Relaxed crystal structures

Zr2OSe3 (P4/nmm), relaxed in r2SCAN+rVV10:
{"group": "P4/nmm", "origin": 2, "cell": {"a": 3.506, "c": 18.4}, "sites": [["Zr", "2c", 0.25, 0.25, 0.0684], ["Zr", "2c", 0.25, 0.25, 0.6187], ["O", "2a", 0.75, 0.25, 0], ["Se", "2c", 0.25, 0.25, 0.2973], ["Se", "2c", 0.25, 0.25, 0.4557], ["Se", "2c", 0.25, 0.25, 0.8552]]}

Zr2OSe3 (Ibam), relaxed in r2SCAN+rVV10:
{"group": "Ibam", "cell": {"a": 6.739, "b": 12.546, "c": 5.336}, "sites": [["Zr", "8j", 0.1818, 0.1017, 0], ["O", "4a", 0, 0, 0.25], ["Se", "4b", 0.5, 0, 0.25], ["Se", "8j", 0.1782, 0.8055, 0]]}

Zr2OSe3 (P-3m1), relaxed in r2SCAN+rVV10:
{"group": "P-3m1", "cell": {"a": 3.74, "c": 128.908}, "sites": [["Zr", "1a", 0, 0, 0], ["Zr", "2d", "1/3", "2/3", 0.0217], ["Zr", "2d", "2/3", "1/3", 0.0434], ["Zr", "2c", 0, 0, 0.0652], ["O", "2d", "1/3", "2/3", 0.0051], ["O", "2c", 0, 0, 0.0166], ["O", "2d", "2/3", "1/3", 0.0268], ["O", "2d", "1/3", "2/3", 0.0383], ["O", "2c", 0, 0, 0.0486], ["O", "2d", "2/3", "1/3", 0.06], ["Se", "2d", "1/3", "2/3", 0.0777], ["Zr", "2c", 0, 0, 0.114], ["Zr", "2c", 0, 0, 0.1622], ["Zr", "2c", 0, 0, 0.2105], ["Zr", "2c", 0, 0, 0.2587], ["Zr", "2c", 0, 0, 0.307], ["Zr", "2c", 0, 0, 0.3552], ["Zr", "2c", 0, 0, 0.4035], ["Zr", "2c", 0, 0, 0.4517], ["Zr", "1b", 0, 0, 0.5], ["Se", "2d", "2/3", "1/3", 0.1016], ["Se", "2d", "1/3", "2/3", 0.1263], ["Se", "2d", "2/3", "1/3", 0.1499], ["Se", "2d", "1/3", "2/3", 0.1746], ["Se", "2d", "2/3", "1/3", 0.1981], ["Se", "2d", "1/3", "2/3", 0.2228], ["Se", "2d", "2/3", "1/3", 0.2464], ["Se", "2d", "1/3", "2/3", 0.2711], ["Se", "2d", "2/3", "1/3", 0.2946], ["Se", "2d", "1/3", "2/3", 0.3193], ["Se", "2d", "2/3", "1/3", 0.3429], ["Se", "2d", "1/3", "2/3", 0.3676], ["Se", "2d", "2/3", "1/3", 0.3912], ["Se", "2d", "1/3", "2/3", 0.4158], ["Se", "2d", "2/3", "1/3", 0.4394], ["Se", "2d", "1/3", "2/3", 0.4641], ["Se", "2d", "2/3", "1/3", 0.4877]]}

Zr2OSe3 (C2/m), relaxed in r2SCAN+rVV10:
{"group": "C2/m", "cell": {"a": 13.952, "b": 3.721, "c": 12.737, "beta": 128.74}, "sites": [["Zr", "4i", 0.3059, 0.5, 0.4439], ["Zr", "4i", 0.2686, 0, 0.1447], ["O", "4i", 0.3311, 0, 0.5324], ["Se", "4i", 0.4294, 0.5, 0.3316], ["Se", "4i", 0.1187, 0.5, 0.9693], ["Se", "4i", 0.1496, 0, 0.2384]]}

Zr2OSe3 (P21/m), relaxed in r2SCAN+rVV10:
{"group": "P2_1/m", "cell": {"a": 6.516, "b": 3.736, "c": 64.535, "beta": 90.18}, "sites": [["O", "2e", 0.0453, 0.25, 0.0132], ["O", "2e", 0.6143, 0.75, 0.0093], ["O", "2e", 0.7197, 0.25, 0.0348], ["O", "2e", 0.2757, 0.75, 0.0305], ["O", "2e", 0.3827, 0.25, 0.0559], ["O", "2e", 0.9322, 0.75, 0.0539], ["Zr", "2e", 0.4229, 0.25, 0.0229], ["Zr", "2e", 0.911, 0.75, 0.0211], ["Zr", "2e", 0.7541, 0.25, 0.0667], ["Zr", "2e", 0.2435, 0.75, 0.0647], ["Se", "2e", 0.0774, 0.25, 0.0913], ["Se", "2e", 0.5818, 0.75, 0.0902], ["Zr", "2e", 0.7464, 0.25, 0.1631], ["Zr", "2e", 0.2463, 0.75, 0.163], ["Zr", "2e", 0.7472, 0.25, 0.2593], ["Zr", "2e", 0.2472, 0.75, 0.2593], ["Zr", "2e", 0.7483, 0.25, 0.3556], ["Zr", "2e", 0.2483, 0.75, 0.3556], ["Zr", "2e", 0.7494, 0.25, 0.4519], ["Zr", "2e", 0.2494, 0.75, 0.4519], ["Se", "2e", 0.413, 0.25, 0.1385], ["Se", "2e", 0.9126, 0.75, 0.1385], ["Se", "2e", 0.4137, 0.25, 0.2348], ["Se", "2e", 0.9137, 0.75, 0.2348], ["Se", "2e", 0.4148, 0.25, 0.331], ["Se", "2e", 0.9148, 0.75, 0.331], ["Se", "2e", 0.4159, 0.25, 0.4273], ["Se", "2e", 0.9159, 0.75, 0.4273], ["Se", "2e", 0.0801, 0.25, 0.1876], ["Se", "2e", 0.5795, 0.75, 0.1877], ["Se", "2e", 0.0807, 0.25, 0.2839], ["Se", "2e", 0.5807, 0.75, 0.2839], ["Se", "2e", 0.0818, 0.25, 0.3802], ["Se", "2e", 0.5818, 0.75, 0.3802], ["Se", "2e", 0.0829, 0.25, 0.4764], ["Se", "2e", 0.5829, 0.75, 0.4764]]}

Zr2OSe3 (Pnma), relaxed in r2SCAN+rVV10:
{"group": "Pnma", "cell": {"a": 13.607, "b": 3.657, "c": 9.891}, "sites": [["Zr", "4c", 0.0309, 0.75, 0.1363], ["Zr", "4c", 0.796, 0.25, 0.1532], ["O", "4c", 0.9599, 0.25, 0.0855], ["Se", "4c", 0.1846, 0.25, 0.0715], ["Se", "4c", 0.8856, 0.75, 0.3138], ["Se", "4c", 0.6445, 0.75, 0.1432]]}

Zr2OSe3 (P21/m), relaxed in r2SCAN+rVV10:
{"group": "P2_1/m", "cell": {"a": 6.475, "b": 3.677, "c": 10.413, "beta": 102.25}, "sites": [["Zr", "2e", 0.2198, 0.75, 0.0655], ["Zr", "2e", 0.9707, 0.25, 0.3008], ["O", "2e", 0.0627, 0.25, 0.0918], ["Se", "2e", 0.3313, 0.25, 0.8814], ["Se", "2e", 0.2886, 0.75, 0.3173], ["Se", "2e", 0.8006, 0.75, 0.4344]]}

Zr2OSe3 (P21/m), relaxed in r2SCAN+rVV10:
{"group": "P2_1/m", "cell": {"a": 6.022, "b": 3.772, "c": 45.727, "beta": 90.88}, "sites": [["Zr", "2e", 0.0034, 0.25, 0.036], ["Zr", "2e", 0.0172, 0.25, 0.18], ["Zr", "2e", 0.044, 0.25, 0.3251], ["Zr", "2e", 0.1962, 0.25, 0.4094], ["Zr", "2e", 0.219, 0.25, 0.6222], ["Zr", "2e", 0.2991, 0.25, 0.5151], ["Zr", "2e", 0.958, 0.25, 0.7478], ["Zr", "2e", 0.989, 0.25, 0.892], ["O", "2e", 0.091, 0.25, 0.6634], ["O", "2e", 0.5656, 0.25, 0.4859], ["O", "2e", 0.9364, 0.25, 0.3752], ["O", "2e", 0.9484, 0.25, 0.5926], ["Se", "2e", 0.0368, 0.25, 0.4661], ["Se", "2e", 0.2341, 0.25, 0.7952], ["Se", "2e", 0.2535, 0.25, 0.94], ["Se", "2e", 0.2677, 0.25, 0.084], ["Se", "2e", 0.2902, 0.25, 0.2273], ["Se", "2e", 0.4449, 0.25, 0.361], ["Se", "2e", 0.4714, 0.25, 0.5716], ["Se", "2e", 0.6898, 0.25, 0.7021], ["Se", "2e", 0.7249, 0.25, 0.844], ["Se", "2e", 0.7394, 0.25, 0.988], ["Se", "2e", 0.7536, 0.25, 0.132], ["Se", "2e", 0.7869, 0.25, 0.2779]]}

ZrOSe (Pnma), relaxed in r2SCAN+rVV10:
{"group": "Pnma", "cell": {"a": 9.398, "b": 3.813, "c": 6.107}, "sites": [["Zr", "4c", 0.0613, 0.25, 0.7918], ["O", "4c", 0.0007, 0.25, 0.1221], ["Se", "4c", 0.8286, 0.25, 0.5236]]}
